Relaxed structures from a DFT study of these cases:
- an antiparallel bilayer of PtSe2 in AbC AcB stacking; under a vertical pressure of 2 GPa, sites lettered from the bottom, anions in capitals
- an antiparallel bilayer of PtSe2 midway between AbC AcB and AbC BaC stacking; under a vertical pressure of 2 GPa, sites lettered from the bottom, anions in capitals
- an antiparallel bilayer of PtSe2 in AbC CbA stacking; under a vertical pressure of 2 GPa, sites lettered from the bottom, anions in capitals
- an antiparallel bilayer of PtSe2 sliding from AbC AcB to AbC BaC stacking; under a vertical pressure of 2 GPa, sites lettered from the bottom, anions in capitals
- an antiparallel bilayer of PtSe2 with its upper layer shifted 1/6 of the cell's long diagonal from AbC CbA stacking; under a vertical pressure of 2 GPa, sites lettered from the bottom, anions in capitals
- an antiparallel bilayer of PtSe2 with its upper layer shifted 5/12 of the cell's long diagonal from AbC CbA stacking; under a vertical pressure of 2 GPa, sites lettered from the bottom, anions in capitals

They can include metastable forms, forms that only their symmetry keeps from distorting, and reference structures, such as a clean host or a free molecule. Many lattices were held, and may come from another functional.

A free-standing sheet (2 Pt and 4 Se atoms), relaxed in r2SCAN+rVV10 under a vertical pressure of 2 GPa:
6
Lattice="3.1932 -1.8436 0 3.1932 1.8436 0 0 0 23" pbc="T T F"
Se 0 0 7.1
Pt 2.129 0 8.416
Se 4.258 0 9.734
Se 4.258 0 13.266
Pt 2.129 0 14.584
Se 0 0 15.9

A free-standing sheet (2 Pt and 4 Se atoms), relaxed in r2SCAN+rVV10 with the layers' lateral shift held under a vertical pressure of 2 GPa:
6
Lattice="3.1932 -1.8436 0 3.1932 1.8436 0 0 0 23" pbc="T T F"
Se 0.004 0 7.27
Pt 2.134 0 8.588
Se 4.249 0 9.904
Se 5.33 0 13.095
Pt 3.189 0 14.412
Se 1.06 0 15.73

A free-standing sheet (2 Pt and 4 Se atoms), relaxed in r2SCAN+rVV10 under a vertical pressure of 2 GPa:
6
Lattice="3.1932 -1.8436 0 3.1932 1.8436 0 0 0 23" pbc="T T F"
Se 0 0 7.503
Pt 2.129 0 8.824
Se 4.258 0 10.134
Se 0 0 12.862
Pt 4.258 0 14.179
Se 2.129 0 15.498

A free-standing sheet (2 Pt and 4 Se atoms), relaxed in r2SCAN+rVV10 with the layers' lateral shift held under a vertical pressure of 2 GPa:
6
Lattice="3.1932 -1.8436 0 3.1932 1.8436 0 0 0 23" pbc="T T F"
Se 0 0 7.469
Pt 2.125 0 8.79
Se 4.261 0 10.101
Se 0.529 0 12.896
Pt 4.79 0 14.213
Se 2.664 0 15.532

A free-standing sheet (2 Pt and 4 Se atoms), relaxed in r2SCAN+rVV10 with the layers' lateral shift held under a vertical pressure of 2 GPa:
6
Lattice="3.1932 -1.8436 0 3.1932 1.8436 0 0 0 23" pbc="T T F"
Se 0.002 0 7.442
Pt 2.126 0 8.762
Se 4.258 0 10.075
Se 1.065 0 12.925
Pt 5.319 0 14.238
Se 3.195 0 15.558

A free-standing sheet (1 Pt and 2 Se atoms), relaxed in r2SCAN+rVV10:
3
Lattice="3.1932 -1.8436 0 3.1932 1.8436 0 0 0 23" pbc="T T F"
Se 0 0 10.173
Pt 2.129 0 11.5
Se 4.258 0 12.827

A free-standing sheet (2 Pt and 4 Se atoms), relaxed in rev-vdW-DF2 under a vertical pressure of 2 GPa:
6
Lattice="3.2153 -1.8564 0 3.2153 1.8564 0 0 0 23" pbc="T T F"
Se 0 0 7.133
Pt 2.144 0 8.453
Se 4.287 0 9.775
Se 4.287 0 13.225
Pt 2.144 0 14.547
Se 0 0 15.867

A free-standing sheet (2 Pt and 4 Se atoms), relaxed in rev-vdW-DF2 with the layers' lateral shift held under a vertical pressure of 2 GPa:
6
Lattice="3.2153 -1.8564 0 3.2153 1.8564 0 0 0 23" pbc="T T F"
Se 0.003 0 7.316
Pt 2.15 0 8.638
Se 4.277 0 9.957
Se 5.369 0 13.042
Pt 3.211 0 14.363
Se 1.066 0 15.685

A free-standing sheet (2 Pt and 4 Se atoms), relaxed in rev-vdW-DF2 under a vertical pressure of 2 GPa:
6
Lattice="3.2153 -1.8564 0 3.2153 1.8564 0 0 0 23" pbc="T T F"
Se 0 0 7.56
Pt 2.144 0 8.884
Se 4.287 0 10.199
Se 0 0 12.795
Pt 4.287 0 14.12
Se 2.144 0 15.442

A free-standing sheet (2 Pt and 4 Se atoms), relaxed in rev-vdW-DF2 with the layers' lateral shift held under a vertical pressure of 2 GPa:
6
Lattice="3.2153 -1.8564 0 3.2153 1.8564 0 0 0 23" pbc="T T F"
Se 0.001 0 7.527
Pt 2.14 0 8.851
Se 4.29 0 10.167
Se 0.532 0 12.829
Pt 4.823 0 14.151
Se 2.684 0 15.475

A free-standing sheet (2 Pt and 4 Se atoms), relaxed in rev-vdW-DF2 with the layers' lateral shift held under a vertical pressure of 2 GPa:
6
Lattice="3.2153 -1.8564 0 3.2153 1.8564 0 0 0 23" pbc="T T F"
Se 0.003 0 7.497
Pt 2.141 0 8.821
Se 4.286 0 10.139
Se 1.071 0 12.861
Pt 5.356 0 14.179
Se 3.219 0 15.503

A free-standing sheet (2 Pt and 4 Se atoms), relaxed in optB86b-vdW under a vertical pressure of 2 GPa:
6
Lattice="3.2127 -1.8549 0 3.2127 1.8549 0 0 0 23" pbc="T T F"
Se 0 0 7.131
Pt 2.142 0 8.452
Se 4.284 0 9.775
Se 4.284 0 13.225
Pt 2.142 0 14.548
Se 0 0 15.869

A free-standing sheet (2 Pt and 4 Se atoms), relaxed in optB86b-vdW with the layers' lateral shift held under a vertical pressure of 2 GPa:
6
Lattice="3.2127 -1.8549 0 3.2127 1.8549 0 0 0 23" pbc="T T F"
Se 0.003 0 7.312
Pt 2.148 0 8.636
Se 4.274 0 9.955
Se 5.364 0 13.044
Pt 3.208 0 14.365
Se 1.066 0 15.688

A free-standing sheet (2 Pt and 4 Se atoms), relaxed in optB86b-vdW under a vertical pressure of 2 GPa:
6
Lattice="3.2127 -1.8549 0 3.2127 1.8549 0 0 0 23" pbc="T T F"
Se 0 0 7.557
Pt 2.142 0 8.882
Se 4.284 0 10.197
Se 0 0 12.797
Pt 4.284 0 14.122
Se 2.142 0 15.446

A free-standing sheet (2 Pt and 4 Se atoms), relaxed in optB86b-vdW with the layers' lateral shift held under a vertical pressure of 2 GPa:
6
Lattice="3.2127 -1.8549 0 3.2127 1.8549 0 0 0 23" pbc="T T F"
Se 0.001 0 7.523
Pt 2.138 0 8.849
Se 4.287 0 10.165
Se 0.531 0 12.831
Pt 4.819 0 14.154
Se 2.681 0 15.478

A free-standing sheet (2 Pt and 4 Se atoms), relaxed in optB86b-vdW with the layers' lateral shift held under a vertical pressure of 2 GPa:
6
Lattice="3.2127 -1.8549 0 3.2127 1.8549 0 0 0 23" pbc="T T F"
Se 0.003 0 7.494
Pt 2.139 0 8.819
Se 4.283 0 10.138
Se 1.07 0 12.862
Pt 5.352 0 14.181
Se 3.216 0 15.506

A free-standing sheet (1 Pt and 2 Se atoms), relaxed in optB86b-vdW:
3
Lattice="3.2127 -1.8549 0 3.2127 1.8549 0 0 0 23" pbc="T T F"
Se 0 0 10.169
Pt 2.142 0 11.5
Se 4.284 0 12.831

A free-standing sheet (2 Pt and 4 Se atoms), relaxed in LDA under a vertical pressure of 2 GPa:
6
Lattice="3.1857 -1.8393 0 3.1857 1.8393 0 0 0 23" pbc="T T F"
Se 0 0 7.224
Pt 2.124 0 8.51
Se 4.248 0 9.799
Se 4.248 0 13.201
Pt 2.124 0 14.49
Se 0 0 15.776

A free-standing sheet (2 Pt and 4 Se atoms), relaxed in LDA with the layers' lateral shift held under a vertical pressure of 2 GPa:
6
Lattice="3.1857 -1.8393 0 3.1857 1.8393 0 0 0 23" pbc="T T F"
Se 0.003 0 7.423
Pt 2.131 0 8.712
Se 4.238 0 9.998
Se 5.319 0 13.001
Pt 3.181 0 14.289
Se 1.057 0 15.577

A free-standing sheet (2 Pt and 4 Se atoms), relaxed in LDA under a vertical pressure of 2 GPa:
6
Lattice="3.1857 -1.8393 0 3.1857 1.8393 0 0 0 23" pbc="T T F"
Se 0 0 7.679
Pt 2.124 0 8.969
Se 4.248 0 10.253
Se 0 0 12.74
Pt 4.248 0 14.035
Se 2.124 0 15.324

A free-standing sheet (2 Pt and 4 Se atoms), relaxed in LDA with the layers' lateral shift held under a vertical pressure of 2 GPa:
6
Lattice="3.1857 -1.8393 0 3.1857 1.8393 0 0 0 23" pbc="T T F"
Se 0.001 0 7.646
Pt 2.119 0 8.937
Se 4.251 0 10.221
Se 0.527 0 12.774
Pt 4.778 0 14.066
Se 2.659 0 15.356

A free-standing sheet (2 Pt and 4 Se atoms), relaxed in LDA with the layers' lateral shift held under a vertical pressure of 2 GPa:
6
Lattice="3.1857 -1.8393 0 3.1857 1.8393 0 0 0 23" pbc="T T F"
Se 0.004 0 7.617
Pt 2.121 0 8.907
Se 4.247 0 10.195
Se 1.061 0 12.805
Pt 5.306 0 14.093
Se 3.19 0 15.383

A free-standing sheet (1 Pt and 2 Se atoms), relaxed in LDA:
3
Lattice="3.1857 -1.8393 0 3.1857 1.8393 0 0 0 23" pbc="T T F"
Se 0 0 10.205
Pt 2.124 0 11.5
Se 4.248 0 12.795

A free-standing sheet (2 Pt and 4 Se atoms), relaxed in r2SCAN+rVV10 with the layers' lateral shift held under a vertical pressure of 2 GPa:
6
Lattice="3.1932 -1.8436 0 3.1932 1.8436 0 0 0 23" pbc="T T F"
Se 3.195 1.839 7.367
Pt 2.127 -0.005 8.686
Se 4.258 0.009 10.001
Se 1.065 0.451 12.999
Pt 5.32 0.466 14.314
Se 3.195 0.465 15.633
